Relaxed surfaces of NiCuSn2 (P-3m1)

Miller indices refer to the conventional cell with roughly a = 4.0 Å, c = 5.0 Å. A slab's termination, or an adsorbate's site, needn't be the most stable one. Unless it was free, the lattice is the bulk crystal's, which may come from another functional.

A (10-10) slab (3 Cu, 3 Ni and 6 Sn atoms), relaxed in RPBE:
12
Lattice="4.1074 0 0 0 5.1731 0 0 0 23.7657" pbc="T T F"
Sn 0 3.939 7.275
Cu 2.054 2.527 8.348
Ni 2.054 5.116 8.363
Sn 0 1.2 9.465
Sn 2.054 3.977 10.698
Ni 0 0 11.883
Cu 0 2.587 11.883
Sn 2.054 1.196 13.068
Sn 0 3.973 14.301
Ni 2.054 0.057 15.403
Cu 2.054 2.646 15.417
Sn 0 1.234 16.491

A (10-10) slab with C added as an adsorbate (1 C, 6 Cu, 6 Ni and 12 Sn atoms), relaxed in RPBE with the first 16 atoms held:
25
Lattice="4.1074 5.1731 0 -4.1074 5.1731 0 0 0 23.7657" pbc="T T F"
Sn 0 3.939 6.025
Sn 0 9.112 6.025
Ni -2.054 5.116 7.113
Ni 2.054 5.116 7.113
Cu -2.054 7.7 7.098
Cu 2.054 7.7 7.098
Sn 0 1.2 8.215
Sn 0 6.373 8.215
Sn -2.054 3.977 9.448
Sn 2.054 3.977 9.448
Ni 0 0 10.633
Cu 0 2.587 10.633
Ni 0 5.173 10.633
Cu 0 7.76 10.633
Sn -2.054 6.369 11.818
Sn 2.054 6.369 11.818
Sn 0 3.855 12.942
Sn 0 9.351 13.136
Cu -2.071 2.723 14.161
Cu 2.071 2.723 14.161
Ni -1.787 5.353 14.309
Ni 1.787 5.353 14.309
C 0 5.301 14.703
Sn 0 1.279 15.217
Sn 0 7.2 15.864

A (10-10) slab with C added as an adsorbate (1 C, 6 Cu, 6 Ni and 12 Sn atoms), relaxed in RPBE with the first 16 atoms held:
25
Lattice="4.1074 5.1731 0 -4.1074 5.1731 0 0 0 23.7657" pbc="T T F"
Sn 0 3.939 6.025
Sn 0 9.112 6.025
Ni -2.054 5.116 7.113
Ni 2.054 5.116 7.113
Cu -2.054 7.7 7.098
Cu 2.054 7.7 7.098
Sn 0 1.2 8.215
Sn 0 6.373 8.215
Sn -2.054 3.977 9.448
Sn 2.054 3.977 9.448
Ni 0 0 10.633
Cu 0 2.587 10.633
Ni 0 5.173 10.633
Cu 0 7.76 10.633
Sn -2.054 6.369 11.818
Sn 2.054 6.369 11.818
Sn 0.033 3.956 13.011
Sn -0.034 9.129 13.011
Ni -2.054 5.07 14.089
Ni 2.054 5.228 14.161
Cu 2.053 7.735 14.151
Cu 2.053 2.713 14.25
C -2.054 6.344 15.39
Sn -0.118 1.02 15.642
Sn 0.118 6.193 15.643

A (10-10) slab (6 Cu, 6 Ni and 12 Sn atoms), relaxed in RPBE with the first 16 atoms held:
24
Lattice="4.1074 5.1731 0 -4.1074 5.1731 0 0 0 23.7657" pbc="T T F"
Sn 0 3.939 6.025
Sn 0 9.112 6.025
Ni -2.054 5.116 7.113
Ni 2.054 5.116 7.113
Cu -2.054 7.7 7.098
Cu 2.054 7.7 7.098
Sn 0 1.2 8.215
Sn 0 6.373 8.215
Sn -2.054 3.977 9.448
Sn 2.054 3.977 9.448
Ni 0 0 10.633
Cu 0 2.587 10.633
Ni 0 5.173 10.633
Cu 0 7.76 10.633
Sn -2.054 6.369 11.818
Sn 2.054 6.369 11.818
Sn 0 3.971 13.046
Sn 0 9.141 13.043
Cu -2.054 2.64 14.163
Cu 2.054 2.64 14.163
Ni -2.057 5.223 14.15
Ni 2.057 5.223 14.15
Sn 0 1.224 15.239
Sn 0 6.389 15.231

A (10-10) slab with CH3 added as an adsorbate (1 C, 6 Cu, 3 H, 6 Ni and 12 Sn atoms), relaxed in RPBE with the first 16 atoms held:
28
Lattice="4.1074 5.1731 0 -4.1074 5.1731 0 0 0 23.7657" pbc="T T F"
Sn 0 3.939 6.025
Sn 0 9.112 6.025
Ni -2.054 5.116 7.113
Ni 2.054 5.116 7.113
Cu -2.054 7.7 7.098
Cu 2.054 7.7 7.098
Sn 0 1.2 8.215
Sn 0 6.373 8.215
Sn -2.054 3.977 9.448
Sn 2.054 3.977 9.448
Ni 0 0 10.633
Cu 0 2.587 10.633
Ni 0 5.173 10.633
Cu 0 7.76 10.633
Sn -2.054 6.369 11.818
Sn 2.054 6.369 11.818
Sn 0 3.94 13.061
Sn 0 9.207 13.054
Cu -2.077 2.653 14.162
Cu 2.077 2.653 14.162
Ni -2.041 5.243 14.165
Ni 2.041 5.242 14.165
Sn 0 1.26 15.212
Sn 0.001 6.412 15.27
C -0.005 6.602 17.482
H 0.961 7 17.815
H -0.818 7.272 17.784
H -0.166 5.605 17.909

A (10-10) slab with CH3 added as an adsorbate (1 C, 6 Cu, 3 H, 6 Ni and 12 Sn atoms), relaxed in RPBE with the first 16 atoms held:
28
Lattice="4.1074 5.1731 0 -4.1074 5.1731 0 0 0 23.7657" pbc="T T F"
Sn 0 3.939 6.025
Sn 0 9.112 6.025
Ni -2.054 5.116 7.113
Ni 2.054 5.116 7.113
Cu -2.054 7.7 7.098
Cu 2.054 7.7 7.098
Sn 0 1.2 8.215
Sn 0 6.373 8.215
Sn -2.054 3.977 9.448
Sn 2.054 3.977 9.448
Ni 0 0 10.633
Cu 0 2.587 10.633
Ni 0 5.173 10.633
Cu 0 7.76 10.633
Sn -2.054 6.369 11.818
Sn 2.054 6.369 11.818
Sn 0.009 4.045 13.011
Sn -0.008 9.218 13.011
Cu -2.053 2.687 14.036
Cu 2.054 2.689 14.131
Ni 2.054 5.269 14.167
Ni -2.053 5.158 14.463
Sn -0.009 1.328 15.141
Sn 0.01 6.502 15.141
C -2.05 4.432 16.396
H -2.938 3.815 16.595
H -1.16 3.818 16.594
H -2.051 5.253 17.128
